Relaxed structures: Sb3Ba on amorphous SiO2

The learned potential PET-MAD made the oxide and the electrode by melting and quenching. DFT then relaxed the atoms toward forces of 0.1 eV/Å.

A periodic stack of oxide and electrode (Ba8O68Sb24Si34), relaxed in r2SCAN:
134
Lattice="10.5 0 0 0 10.5 0 0 0 25.7533" pbc="T T T"
Si 5.323 1.542 0.032
O 1.56 3.439 0.001
O 4.879 10.476 0.078
O 3.994 2.429 0.183
O 1.74 6.014 0.243
Si 2.157 7.585 0.171
O 6.328 8.285 0.241
O 8.239 3.623 0.466
O 8.777 9.353 0.515
Si 4.857 8.927 0.56
Si 2.695 2.898 1.002
Si 7.675 8.359 1.142
O 6.436 1.816 1.168
O 8.401 6.907 1.385
O 1.705 8.505 1.417
Si 7.8 2.557 1.656
O 2.067 1.647 1.802
O 8.945 1.42 1.943
O 3.129 4.03 2.072
O 4.618 8.929 2.158
O 7.2 8.795 2.621
O 10.434 9.704 2.825
Si 8.627 6.449 2.906
Si 1.441 9.035 2.946
O 7.457 3.278 3.082
Si 9.65 0.599 3.183
O 9.64 5.155 3.197
Si 5.735 9.112 3.305
Si 1.867 1.4 3.393
O 2.296 10.319 3.562
Si 3.478 3.897 3.653
O 7.259 6.203 3.741
O 5.92 0.145 3.787
O 0.307 1.562 3.806
O 4.989 3.397 3.828
O 1.812 7.721 3.831
O 9.541 7.377 3.964
O 2.61 2.601 4.212
O 8.567 0.327 4.331
O 3.237 5.359 4.292
Si 6.477 3.276 4.402
Si 10.045 5.937 4.609
O 5.353 8.219 4.565
Si 7.064 0.424 4.921
Si 2.359 6.603 4.932
O 6.787 1.967 5.306
O 0.958 5.72 5.281
Si 7.355 5.903 5.363
O 6.636 4.475 5.489
O 8.95 5.596 5.781
O 6.948 9.768 6.052
O 2.878 7.249 6.242
Si 5.731 8.459 6.198
O 6.888 7.13 6.287
Ba 0.38 3.974 7.711
Ba 8.598 8.547 8.097
Ba 3.038 8.825 8.153
Sb 6.071 2.249 8.659
Sb 0.473 0.635 8.985
Sb 3.7 3.71 9.274
Sb 4.862 6.265 9.261
Sb 8.31 3.552 10.012
Sb 0.626 6.521 10.054
Sb 5.143 0.206 10.427
Sb 7.459 6.284 10.42
Sb 8.657 0.276 10.73
Sb 2.341 1.083 11.076
Sb 3.147 6.794 11.5
Sb 9.79 8.176 11.986
Ba 5.572 3.771 12.276
Ba 0.929 4.088 12.945
Ba 6.325 8.516 12.952
Sb 1.483 9.656 13.084
Sb 9.644 0.999 13.411
Sb 6.675 1.396 14.679
Sb 3.469 1.853 14.655
Sb 4.207 6.36 14.962
Sb 8.153 6.033 15.087
Sb 0.626 6.701 15.432
Sb 0.142 2.34 16.082
Ba 3.036 9.414 16.416
Sb 7.784 3.308 16.475
Sb 4.011 3.907 16.541
Sb 6.26 7.553 16.52
Ba 8.864 9.747 16.62
Sb 1.252 4.58 17.364
O 3.261 9.833 19.499
O 3.245 2.175 19.703
O 4.551 4.694 19.738
O 7.761 0.487 19.815
O 4.858 7.45 19.888
O 9.813 9.231 20.033
O 5.724 2.387 20.235
Si 2.856 0.743 20.346
Si 4.43 8.963 20.322
Si 4.324 3.214 20.394
O 5.518 10.176 20.359
O 1.251 0.625 20.462
Si 6.427 1.008 20.627
Si 4.815 6 20.692
Si 8.49 9.898 20.785
Si 0.278 10.042 21.133
O 7.427 8.889 21.482
O 6.145 5.613 21.606
O 3.549 6.035 21.728
O 3.593 0.731 21.812
O 3.853 8.714 21.816
O 9.463 0.201 21.855
O 3.82 3.484 21.934
O 7.002 1.236 22.136
O 1.049 9.128 22.202
Si 3.523 4.83 22.83
Si 3.987 9.986 22.811
Si 6.803 8.785 23.009
Si 6.197 5.793 23.261
O 5.557 9.856 23.288
O 6.111 7.397 23.352
Si 7.357 1.791 23.618
O 8.312 3.094 23.575
O 2.121 4.83 23.631
O 4.823 5.089 23.805
O 8.179 8.898 23.844
Si 1.31 9.364 23.791
O 2.799 10.04 23.921
O 7.475 5.354 24.177
O 5.933 2.017 24.354
O 0.06 10.167 24.442
O 8.18 0.811 24.601
O 1.373 7.967 24.555
Si 8.559 4.235 24.719
O 10.098 4.815 24.697
Si 8.985 9.944 24.778
Si 1.214 4.82 25
O 3.738 7.94 25.676

A periodic stack of oxide and electrode (Ba8O68Sb24Si34), relaxed in r2SCAN:
134
Lattice="10.5 0 0 0 10.5 0 0 0 26.7986" pbc="T T T"
O 3.63 0.22 0.079
O 1.327 6.062 0.097
O 2.66 3.824 0.614
O 5.32 8.822 0.923
Si 6.711 8.03 1.07
O 10.114 7.864 1.23
Si 4.272 9.972 1.331
Si 0.545 6.561 1.435
O 7.869 9.091 1.432
O 1.65 1.636 1.921
O 10.148 5.265 1.871
Si 2.483 3.048 2.031
O 3.03 9.174 2.008
Si 9.317 8.97 2.13
O 10.019 10.43 2.059
O 5.025 0.582 2.239
O 6.574 6.922 2.285
O 1.547 7.032 2.641
Si 0.26 1.217 2.691
O 9.892 2.627 2.692
O 3.885 2.832 2.785
Si 10.479 4.126 2.969
O 4.054 6.901 3.04
Si 2.812 7.95 3.034
O 1.604 3.974 3.054
Si 4.74 1.614 3.445
Si 5.55 7.297 3.481
O 9.128 8.438 3.66
O 5.686 8.931 3.768
O 6.048 2.272 4.133
O 0.588 0.783 4.219
O 10.061 4.728 4.39
O 3.794 0.814 4.523
O 2.72 8.697 4.476
O 7.461 4.497 5.076
O 5.808 6.987 5.089
Si 8.943 8.347 5.282
Si 3.311 9.966 5.309
Si 5.94 8.634 5.385
Si 6.715 3.027 5.452
Si 8.927 5.079 5.494
O 8.986 6.729 5.686
Si 0.467 0.254 5.758
O 7.481 8.94 5.776
O 7.989 2.094 5.922
O 10.067 9.388 5.873
O 4.701 9.459 6.103
O 2.035 10.464 6.205
O 10.453 1.572 6.585
O 5.654 3.209 6.615
Ba 1.882 3.701 6.587
O 9.462 4.145 6.746
Si 9.079 2.461 7.137
Sb 3.405 6.455 8.286
Ba 5.518 1.112 8.361
Ba 6.557 4.927 8.625
Sb 6 8.221 9.433
Sb 8.545 2.222 9.522
Sb 9.034 7.763 9.551
Sb 3.003 3.885 9.7
Sb 1.557 7.934 9.678
Sb 2.522 0.237 9.904
Sb 4.905 9.952 11.437
Sb 0.455 0.69 11.746
Ba 0.029 4.43 11.751
Ba 4.013 6.503 11.942
Sb 7.173 4.905 12.211
Sb 9.879 8.587 12.181
Sb 7.564 9.604 13.694
Sb 7.447 2.61 13.936
Sb 7.087 6.658 14.403
Ba 2.314 0.332 14.767
Sb 2.298 5.003 14.791
Sb 4.675 3.087 14.909
Sb 10.059 6.53 15.248
Sb 3.569 7.512 15.251
Sb 9.885 3.072 15.441
Sb 9.549 9.473 15.884
Sb 5.46 9.961 16.281
Sb 4.48 1.886 17.422
Ba 5.521 5.654 17.379
Sb 9.175 5.053 17.497
Sb 7.545 8.851 17.897
Ba 7.964 1.736 18.189
O 10.361 2.603 19.144
Si 10.063 4.138 20.074
O 2.324 1.885 20.207
Si 0.708 1.961 20.395
O 8.403 4.041 20.423
O 5.926 5.452 20.376
O 4.875 0.812 20.497
O 0.175 0.452 20.687
O 10.358 8.231 20.654
O 0.074 5.604 20.76
Si 3.741 1.97 20.937
O 4.36 3.453 20.99
Si 7.43 5.15 21.089
O 0.316 3.223 21.337
O 8.226 6.538 21.29
Si 9.84 6.868 21.407
Si 0.081 9.589 21.533
Si 5.16 4.674 21.663
Si 4.788 0.16 22.006
O 4.076 9.21 22.14
O 6.635 4.44 22.369
O 1.426 9.418 22.444
O 3.687 1.326 22.466
O 9.223 9.631 22.462
O 4.159 5.42 22.671
O 6.175 0.223 22.834
O 10.031 7.249 23.026
Si 2.804 8.971 23.151
O 2.781 7.417 23.599
Si 9.143 8.488 23.642
O 10.401 1.51 23.94
Si 3.813 6.245 24.029
O 7.71 7.801 23.958
Si 6.322 0.338 24.458
O 3.108 9.841 24.476
O 5.207 6.901 24.56
O 7.816 0.878 24.833
O 9.613 9.444 24.908
Si 9.429 0.588 24.952
O 5.035 1.208 24.962
Si 6.47 7.813 24.997
O 3.103 5.275 25.141
O 6.066 9.377 25.107
O 2.335 1.713 25.215
Si 0.773 2.135 25.224
Si 3.535 0.639 25.335
O 0.868 3.748 25.509
O 10.233 1.29 26.242
Si 1.993 4.728 26.21
O 6.977 7.299 26.454

A periodic stack of oxide and electrode (Ba8O68Sb24Si34), relaxed in r2SCAN:
134
Lattice="10.5 0 0 0 10.5 0 0 0 26.7437" pbc="T T T"
Si 3.12 5.149 0.187
Si 1.577 9.387 0.283
O 0.71 1.963 0.449
O 1.014 7.918 0.566
O 1.59 5.313 0.719
Si 0.413 6.43 0.656
O 6.562 8.319 1.144
O 3.965 4.27 1.277
Si 4.048 2.635 1.361
O 1.576 10.289 1.629
Si 1.298 1.379 1.859
O 9.905 6.433 1.899
O 5.324 2.018 2.137
O 2.708 2.127 2.128
O 7.219 0.105 2.423
Si 6.974 8.978 2.551
Si 6.402 1.337 3.133
O 0.223 1.595 3.054
O 8.335 8.246 3.123
Si 9.477 7.075 3.311
O 5.594 8.777 3.421
O 7.25 2.571 3.77
O 8.857 5.835 4.138
O 0.37 7.484 4.087
O 3.284 10.349 4.263
O 5.745 0.6 4.437
Si 4.808 9.75 4.463
Si 0.012 2.065 4.604
O 0.041 3.696 4.608
O 4.711 4.349 4.776
O 2.385 5.685 4.942
Si 9.605 4.888 5.222
O 9.048 1.7 5.312
Si 7.733 2.728 5.326
Si 1.219 6.797 5.329
O 1.256 1.375 5.387
Si 2.709 0.682 5.589
Si 3.789 5.386 5.732
O 3.832 1.869 5.855
Si 4.758 3.179 5.945
O 8.335 4.123 5.895
O 4.781 9.032 5.9
O 0.073 5.871 6.091
O 6.309 2.612 6.222
O 1.945 7.948 6.169
O 4.194 6.704 6.518
Si 3.412 8.457 6.915
O 2.809 10.216 6.863
O 3.943 4.199 6.981
Ba 5.495 0.165 7.907
Sb 0.507 3.085 9.146
Ba 3.546 6.047 9.144
Sb 9.328 0.679 9.225
Sb 8.906 5.898 9.456
Sb 2.869 1.529 9.845
Sb 6.695 4.047 10.022
Sb 1.182 9.616 10.133
Sb 7.109 1.129 10.918
Sb 6.878 7.326 10.901
Sb 0.397 4.9 11.324
Sb 3.941 4.766 12.44
Sb 3.272 2.025 12.526
Sb 6.866 4.93 12.643
Sb 1.754 8.425 12.596
Ba 10.233 1.635 12.704
Ba 5.202 9.576 13.12
Ba 9.46 6.843 14.364
Sb 2.238 5.792 14.907
Sb 1.665 10.096 15.034
Sb 8.633 10.313 15.333
Sb 0.492 3.709 15.511
Ba 3.607 2.481 15.833
Sb 5.969 7.146 15.795
Sb 5.931 10.46 16.386
Sb 1.529 8.043 16.931
Sb 4.049 5.67 17.091
Ba 8.44 2.843 17.441
Sb 9.344 8.848 17.663
Sb 7.651 6.579 17.901
Sb 5.319 1.638 18.711
Ba 4.843 8.57 19.039
O 8.382 0.864 19.198
O 10.368 2.419 19.934
Si 9.617 0.962 20.257
O 0.756 7.558 20.367
O 0.313 10.341 20.36
O 1.175 4.771 20.552
Si 7.081 1.05 20.653
O 6.438 9.996 20.974
Si 0.368 3.434 21.089
Si 1.245 6.256 21.242
Si 0.523 8.965 21.204
O 8.587 1.054 21.507
O 2.757 6.634 21.753
O 6.343 2.003 21.877
O 9.59 4.014 21.931
O 9.627 8.799 21.983
O 4.557 8.504 22.075
O 1.885 9.061 22.138
O 1.222 2.542 22.16
Si 5.893 9.413 22.401
O 0.27 6.241 22.541
Si 3.069 8.01 22.589
O 7.135 8.537 22.992
Si 9.997 4.966 23.188
Si 8.712 8.908 23.289
O 5.409 0.114 23.371
Si 5.948 1.679 23.405
Si 1.112 2.676 23.783
O 8.788 10.368 23.934
O 4.886 2.746 24.001
O 8.703 5.408 24.036
O 0.634 4.203 24.067
O 3.066 7.759 24.183
O 9.332 7.912 24.384
O 0.021 1.767 24.523
O 2.473 2.185 24.462
O 7.074 1.675 24.579
Si 3.759 2.857 25.145
Si 8.853 6.588 25.147
Si 7.957 0.475 25.178
O 3.332 4.378 25.512
O 5.284 8.175 25.464
Si 3.726 7.929 25.666
O 7.198 9.73 25.841
O 7.502 6.963 25.922
O 0.649 10.148 25.944
Si 10.488 1.129 26.003
O 10.023 6.088 26.112
O 8.915 1.046 26.342
Si 6.655 8.297 26.287
O 3.062 9.2 26.413
O 4.122 2.115 26.551
O 3.621 6.647 26.64

A periodic stack of oxide and electrode (Ba8O68Sb24Si34), relaxed in r2SCAN:
134
Lattice="10.5 0 0 0 10.5 0 0 0 25.6772" pbc="T T T"
O 3.298 8.556 0.036
Si 7.298 3.812 0.189
O 5.997 4.764 0.26
O 10.445 2.562 0.651
O 8.629 4.548 0.746
Si 4.503 5.22 0.677
O 2.481 1.969 1.025
O 8.533 9.292 0.97
O 7.118 2.507 1.134
O 0.657 5.018 1.303
Si 9.963 3.919 1.395
O 4.469 6.636 1.475
Si 3.389 7.847 1.506
O 3.865 4.11 1.652
O 1.942 7.259 1.916
O 4.85 1.676 2.008
O 9.787 7.157 1.964
Si 3.52 2.595 2.085
Si 0.67 6.354 2.222
Si 9.15 8.606 2.292
Si 6.344 2.06 2.482
O 3.803 8.97 2.562
O 9.712 3.697 2.996
O 10.35 9.419 2.996
O 7.202 0.913 3.256
O 7.91 8.532 3.326
O 2.889 2.647 3.566
O 6.164 3.285 3.566
O 7.102 6.021 3.689
O 0.711 1.208 3.752
O 0.654 5.808 3.776
Si 4.247 9.181 4.098
Si 6.964 7.592 4.197
O 4.674 0.234 4.293
Si 10.389 4.437 4.272
Si 0.069 10.344 4.316
O 5.5 8.167 4.359
Si 1.748 2.136 4.598
Si 7.724 0.807 4.816
O 9.1 0.057 4.947
O 0.899 3.47 5.063
Si 6.417 3.154 5.161
Si 7.698 5.597 5.168
O 3.088 8.939 5.17
O 7.829 2.352 5.344
O 9.21 5.01 5.261
O 0.863 9.692 5.545
O 7.691 7.171 5.663
O 6.671 0.106 5.83
Si 5.123 0.662 5.815
O 2.304 1.24 5.795
O 5.266 2.307 5.915
O 6.659 4.584 5.875
Si 2.497 10.101 6.297
Ba 10.437 7.46 6.561
O 4.135 0.019 6.859
Sb 2.349 8.935 8.667
Ba 6.729 2.935 8.949
Sb 8.43 8.218 9.217
Sb 6.066 6.636 9.422
Sb 3.176 4.412 9.456
Sb 0.621 3.115 9.766
Sb 0.496 6.885 9.913
Sb 1.03 0.151 10.564
Sb 8.509 0.26 10.621
Sb 5.029 0.38 10.843
Sb 4.31 3.167 11.714
Sb 6.664 4.885 11.714
Ba 3.68 7.6 11.726
Sb 10.293 4.493 12.181
Ba 8.981 7.883 12.771
Sb 6.391 10.154 13.231
Sb 8.469 2.554 13.58
Sb 2.174 5.031 13.706
Ba 1.402 1.495 13.902
Sb 3.974 9.399 14.725
Ba 5.501 4.004 15.036
Sb 0.792 6.514 15.762
Sb 7.361 6.901 15.767
Sb 10.351 9.29 15.773
Sb 9.29 2.645 16.289
Sb 4.454 7.076 16.337
Sb 3.821 1.166 16.392
Ba 6.963 10.156 16.712
Sb 9.133 5.371 17.319
Sb 1.421 0.208 17.589
O 4.811 3.898 18.66
Ba 1.886 7.495 18.735
O 2.537 2.154 19.739
O 7.352 3.085 19.684
Si 3.613 3.415 19.728
O 10.214 3.142 19.797
Si 5.954 3.916 19.898
O 2.288 4.459 19.904
O 8.928 0.909 20.206
Si 8.768 2.542 20.331
Si 1.287 3.139 20.258
O 10.354 8.96 20.289
O 6.281 5.432 20.398
O 8.426 6.926 20.563
O 4.786 3.29 20.91
Si 9.694 10.3 21.086
Si 9.442 7.951 21.25
Si 7.199 6.272 21.419
O 8.554 2.823 21.916
O 1.172 2.896 21.861
O 8.681 9.27 21.899
O 0.19 0.44 22.194
O 6.505 7.537 22.169
O 10.344 7.132 22.32
O 7.782 5.29 22.556
O 2.073 5.068 22.774
Si 1.073 3.852 23.137
Si 8.496 3.939 23.078
O 3.133 7.327 23.333
O 4.784 9.332 23.359
O 10.036 4.268 23.456
Si 6.152 8.391 23.495
O 0.975 8.986 23.759
Si 0.37 10.479 23.75
Si 0.192 7.571 23.857
Si 2.506 6.003 24.001
O 7.639 3.393 24.335
Si 4.031 8.235 24.316
O 7.218 9.28 24.272
O 1.695 3.325 24.525
O 9.444 10.487 24.502
O 5.436 7.396 24.591
O 1.323 0.868 24.662
O 1.093 6.504 24.653
O 9.317 7.806 24.659
Si 8.612 9.22 25.043
O 3.525 5.371 25.063
Si 1.351 2.176 25.598

A periodic stack of oxide and electrode (Ba8O68Sb24Si34), relaxed in r2SCAN:
134
Lattice="10.5 0 0 0 10.5 0 0 0 26.0638" pbc="T T T"
O 6.029 3.982 0.315
O 7.765 9.627 0.425
O 4.824 8.181 0.52
Si 1.122 5.627 0.606
O 1.459 1.346 0.717
Si 0.682 2.795 0.776
O 0.954 9.209 0.869
O 1.532 4.13 1.093
O 4.447 5.739 1.366
Si 5.897 5.014 1.557
O 7.219 6.041 1.615
O 0.847 6.673 1.813
Si 4.321 7.319 1.809
O 9.973 2.843 1.871
Si 7.928 10.063 1.974
Si 1.341 8.192 2.083
O 6.901 0.821 2.207
O 2.923 8.003 2.217
O 9.458 0.023 2.357
O 7.612 8.865 3.028
O 6.279 4.451 3.067
O 5.226 7.239 3.115
Si 7.516 5.579 3.191
Si 9.782 3.451 3.368
O 8.972 4.846 3.381
O 0.655 8.824 3.425
O 5.314 9.617 3.391
Si 5.914 0.592 3.478
Si 10.442 10.273 3.626
O 1.093 0.927 3.807
O 4.697 1.619 3.811
Si 6.253 8.254 3.848
O 0.781 3.527 4.057
O 7.366 6.791 4.241
O 8.97 2.38 4.282
O 6.901 0.673 4.79
Si 1.315 2.193 4.83
O 9.574 10.393 5.031
Si 4.213 1.511 5.375
O 2.791 2.286 5.453
O 5.943 8.416 5.501
Si 9.311 1.448 5.564
O 4.109 10.439 5.821
O 0.281 1.956 6.106
Si 6.703 1.113 6.346
O 5.419 2.122 6.321
Ba 8.506 7.84 6.377
Si 5.099 9.35 6.595
O 8.21 1.601 6.734
O 6.395 10.258 7.179
Sb 6.567 5.082 8.143
Sb 1.217 8.839 8.305
Sb 0.127 6.15 8.65
Sb 3.766 5.398 8.789
Sb 4.098 8.37 8.78
Ba 1.243 2.687 8.888
Sb 4.232 1.215 9.439
Sb 7.949 6.912 9.73
Sb 0.126 10.025 10.66
Sb 8.943 3.104 11.015
Ba 5.53 3.931 11.471
Ba 6.322 9.627 11.512
Ba 2.091 6.997 11.629
Sb 2.697 0.5 11.723
Sb 9.234 5.724 12.112
Sb 1.951 3.104 12.742
Sb 8.503 1.27 13.049
Sb 4.865 6.341 14.375
Sb 0.109 8.848 14.514
Sb 7.704 5.539 14.57
Sb 6.304 2.079 14.854
Sb 3.873 3.546 14.868
Sb 1.375 6.17 14.881
Sb 5.202 9.893 14.992
Ba 10.118 3.076 15.468
Sb 9.196 7.174 16.332
Sb 0.98 10.486 16.686
Ba 3.22 7.945 17.081
Sb 6.934 9.023 17.214
Sb 8.851 0.59 17.869
O 9.274 4.297 18.991
O 1.319 3.035 19.133
O 1.167 5.71 19.202
Si 0.367 4.306 19.489
O 2.411 8.099 19.995
O 2.397 0.545 20.061
Si 9.741 0.306 20.256
Si 1.646 1.989 20.381
Si 1.806 6.594 20.432
O 0.26 9.526 20.472
Si 8.784 4.523 20.584
Si 1.862 9.573 20.641
Ba 6.968 8.427 20.767
O 0.165 1.532 20.866
O 8.569 6.103 20.907
O 3.025 5.616 20.955
O 10.345 4.237 21.076
O 7.51 3.737 21.184
O 8.454 0.22 21.301
O 2.468 2.938 21.434
O 0.624 6.925 21.444
O 4.886 3.774 21.702
Si 3.327 4.262 21.866
Si 9.596 6.881 22.007
Si 6.338 3.239 22.237
O 8.863 8.248 22.188
O 2.403 9.609 22.165
O 6.6 1.625 22.386
Si 8.005 0.838 22.736
O 9.149 1.845 23.295
O 9.669 5.964 23.338
O 2.932 4.814 23.355
O 2.192 7.497 23.634
O 6.43 3.813 23.726
Si 2.553 9.092 23.686
O 7.813 10.212 23.874
Si 2.964 6.183 24.242
O 4.093 9.18 24.204
O 4.52 6.607 24.41
O 6.509 8.217 24.565
O 1.67 10.06 24.635
Si 9.167 6.248 24.848
Si 9.398 1.961 24.895
O 8.99 7.858 25.041
Si 4.986 8.056 24.99
Si 7.849 9.014 24.999
O 7.856 5.356 25.099
Si 7.114 3.93 25.188
O 0.093 2.956 25.32
O 9.891 0.505 25.492
O 8.027 2.608 25.473
O 2.337 6.05 25.707
O 10.257 5.653 25.851
Si 0.885 0.019 25.986

A periodic stack of oxide and electrode (Ba8O68Sb24Si34), relaxed in r2SCAN:
134
Lattice="10.5 0 0 0 10.5 0 0 0 24.8955" pbc="T T T"
Si 6.15 5.477 0.428
O 8.519 3.215 0.506
Si 3.359 6.516 0.523
O 2.501 5.141 0.76
O 4.999 10.337 0.771
O 7.561 0.019 0.927
Si 3.656 0.765 0.92
O 4.864 6.233 0.986
Si 10.35 7.762 1.012
O 0.182 6.177 1.055
O 8.729 7.847 1.078
O 2.422 10.299 1.273
O 0.43 3.49 1.401
O 2.824 7.681 1.466
Si 1.106 4.974 1.574
O 7.307 5.58 1.556
Si 9.428 2.969 1.822
O 3.729 1.941 2.055
Si 7.933 6.94 2.17
O 0.591 8.639 2.167
Si 2.193 8.975 2.182
O 9.295 1.404 2.312
Si 7.833 0.623 2.413
O 6.814 1.855 2.681
O 6.71 7.75 2.821
O 8.871 3.956 2.97
O 1.329 5.134 3.173
O 5.223 3.814 3.311
O 9.092 6.709 3.278
Si 3.992 2.704 3.459
O 2.906 9.264 3.574
O 7.548 10.059 3.614
Si 6.287 2.689 3.956
O 2.612 3.123 4.23
Si 6.794 8.672 4.157
O 4.952 1.844 4.544
Si 1.387 4.216 4.497
Si 8.913 3.937 4.592
O 5.282 8.754 4.715
O 10.475 3.428 4.824
O 7.538 3.067 4.931
Si 9.085 6.878 4.894
Si 3.63 8.881 5.012
O 7.883 7.956 5.185
O 8.713 5.347 5.357
O 0.071 7.248 5.433
O 2.836 7.466 5.381
O 1.732 5.164 5.743
Si 1.537 6.786 6.098
O 3.362 9.984 6.081
Ba 3.12 1.672 6.814
Sb 10.018 0.664 7.391
Sb 0.041 3.317 8.509
Sb 1.347 6.792 8.726
Sb 4.099 7.92 8.82
Sb 5.429 3.363 9.09
Sb 0.691 9.587 9.436
Sb 8.249 10.064 9.567
Sb 8.054 6.739 9.726
Sb 3.703 0.241 9.958
Sb 2.582 3.259 10.007
Sb 8.273 3.547 10.203
Sb 5.276 5.99 10.475
Ba 0.264 1.442 12.011
Ba 6.241 1.369 12.212
Sb 7.493 8.025 12.228
Ba 3.198 7.226 13.059
Sb 9.401 4.419 13.336
Sb 10.092 8.497 13.282
Sb 3.319 3.004 13.665
Sb 2.954 0.181 14.264
Sb 5.585 9.603 14.867
Sb 8.111 2.54 14.961
Sb 0.337 6.369 15.053
Ba 7.249 6.336 15.319
Sb 9.341 10.236 15.426
Sb 4.127 4.653 15.871
Ba 0.949 3.067 16.187
Sb 1.531 10.184 16.646
Ba 5.309 1.655 17.148
Sb 5.372 8.447 17.406
Ba 2.418 6.92 17.829
O 6.97 0.454 18.992
O 9.012 2.108 19.434
O 1.368 2.342 19.582
Si 6.456 9.256 19.621
O 4.021 2.881 19.847
O 6.188 7.533 19.792
O 6.58 2.966 19.86
Si 7.523 1.618 19.965
O 1.058 6.123 20.195
Si 10.357 2.359 20.272
O 5.203 5.196 20.517
Si 2.649 2.521 20.633
Si 5.294 3.587 20.64
O 7.75 9.197 20.803
O 10.223 3.867 20.921
O 5.491 9.936 20.877
Si 6.007 6.544 21.02
O 10.45 1.159 21.316
Si 0.963 4.833 21.29
O 2.258 3.884 21.444
O 2.755 7.676 21.408
O 7.441 1.139 21.529
Si 1.246 7.161 21.519
O 2.922 1.295 21.64
O 7.422 5.976 21.607
O 0.283 8.404 21.801
Si 6.844 10.117 21.814
O 5.144 3.167 22.209
O 5.195 7.386 22.164
O 0.963 5.891 22.533
Si 3.78 7.973 22.65
Si 10.36 0.953 22.903
O 7.544 3.339 22.977
O 3.572 9.551 23.019
Si 2.837 0.504 23.065
Si 8.041 6.209 23.086
O 8.671 7.67 23.121
Si 9.896 8.673 23.158
O 9.358 10.212 23.193
O 1.268 0.376 23.405
O 6.593 9.794 23.397
O 10.012 2.421 23.492
Si 6.064 3.044 23.542
O 9.155 5.096 23.563
Si 8.871 3.521 23.858
O 3.319 7.039 23.889
O 6.769 6.247 24.059
O 6.103 1.617 24.22
O 3.409 1.374 24.316
O 0.302 8.352 24.459
Si 6.334 0.138 24.773
O 5.669 4.041 24.753

A periodic stack of oxide and electrode (Ba8O68Sb24Si34), relaxed in r2SCAN:
134
Lattice="10.5 0 0 0 10.5 0 0 0 26.5479" pbc="T T T"
O 6.689 7.422 0.143
O 5.194 5.229 0.401
Si 3.321 8.354 0.538
Si 5.04 3.676 0.815
O 6.546 3.089 0.942
O 9.21 3.814 0.937
Si 0.082 4.699 1.038
Si 5.715 6.588 1.115
O 7.048 9.873 1.168
O 1.409 3.827 1.373
O 4.427 7.528 1.384
O 2.623 9.39 1.55
Si 7.975 3.094 1.724
O 8.391 1.55 1.948
O 2.331 1.487 1.994
O 4.047 3.565 2.1
O 10.336 5.772 2.223
Si 2.501 3.064 2.291
Si 7.774 0.126 2.4
O 6.573 6.186 2.432
Si 2.343 0.015 2.66
O 8.933 9.633 2.898
O 7.664 3.851 3.128
O 0.942 10.17 3.354
O 6.727 0.41 3.604
Si 7.222 5.322 3.647
O 3.477 0.054 3.82
O 2.213 3.39 3.846
Si 10.149 6.224 3.763
O 0.016 7.78 3.888
Si 10.175 9.344 3.883
O 8.59 6.008 4.199
O 4.621 7.42 4.348
O 0.766 5.46 4.661
O 6.029 5.193 4.764
O 10.35 1.827 4.97
Si 1.948 4.433 5.042
Si 6.528 0.323 5.21
Si 4.748 6.035 5.267
Si 3.629 0.349 5.405
O 3.341 5.239 5.391
O 9.786 9.795 5.388
O 5.106 1.033 5.603
O 6.313 9.232 5.587
Si 4.956 8.366 5.654
Si 9.462 0.792 5.937
O 7.842 0.93 5.958
O 2.363 1.121 6.008
O 3.735 9.348 6.099
Si 0.989 1.99 6.182
O 1.48 3.528 6.306
O 4.971 7.017 6.633
O 10.43 1.226 7.227
Ba 2.266 7.225 7.896
Sb 7.417 4.47 8.014
Sb 9.813 5.846 8.186
Sb 9.66 8.502 9.318
Ba 6.284 7.388 9.77
Sb 0.874 4.001 9.894
Sb 3.592 4.955 10.096
Sb 1.826 9.343 10.378
Ba 9.52 1.191 10.723
Sb 7.398 4.141 10.815
Sb 5.962 1.64 11.049
Sb 2.877 7.198 12.007
Ba 9.902 6.386 12.237
Sb 1.174 3.343 12.774
Sb 5.354 8.331 12.869
Sb 7.259 1.136 13.531
Ba 4.837 4.41 13.467
Sb 9.109 9.466 13.553
Sb 8.992 3.442 13.901
Ba 2.235 10.458 13.962
Sb 6.869 6.184 15.881
Sb 10.376 6.625 15.885
Sb 2.659 7.619 16.032
Sb 2.327 3.112 16.155
Ba 6.347 9.592 16.188
Sb 9.922 9.528 16.299
Sb 9.7 2.547 16.504
Sb 5.542 2.573 16.525
Sb 4.204 5.651 17.107
Sb 3.275 0.753 17.346
Sb 8.779 5.09 17.655
O 10.399 7.652 19.378
Ba 4.36 3.255 19.5
O 0.763 2.309 20.064
O 1.469 10.01 20.341
O 0.317 5.037 20.383
Si 0.401 8.757 20.501
Si 10.201 6.523 20.591
Si 1.369 1.045 20.94
Si 0.096 3.534 20.934
O 9.517 9.463 21.002
O 9.039 3.188 21.117
O 8.71 6.418 21.272
O 2.691 1.811 21.628
O 0.647 7.509 21.586
O 6.465 2.997 21.713
O 3.551 7.065 21.921
O 8.138 0.824 22.042
Si 7.989 2.407 22.034
O 6.344 7.562 22.04
O 0.32 0.862 22.194
O 3.281 4.439 22.317
Si 9.479 10.45 22.263
O 0.843 3.524 22.402
Si 7.653 6.674 22.466
Si 2.377 3.094 22.643
Si 4.885 7.605 22.747
O 6.958 5.309 22.977
Si 3.279 5.902 23.08
Si 6.576 3.789 23.196
O 4.645 9.084 23.339
O 7.945 2.974 23.584
O 8.387 7.341 23.74
O 9.485 9.724 23.685
O 4.643 6.406 23.885
O 2.781 2.648 24.134
O 5.304 3.475 24.096
O 2.062 5.906 24.143
O 4.702 0.898 24.51
Si 9.37 8.357 24.523
Si 4.262 2.414 24.749
Si 4.927 9.824 24.745
O 0.311 7.703 24.764
O 6.46 9.581 25.179
Si 1.269 6.585 25.401
O 3.97 9.237 25.897
O 8.783 8.751 25.982
O 0.391 5.467 26.191
O 4.224 2.784 26.299
O 2.276 7.299 26.448
Si 7.244 8.915 26.426
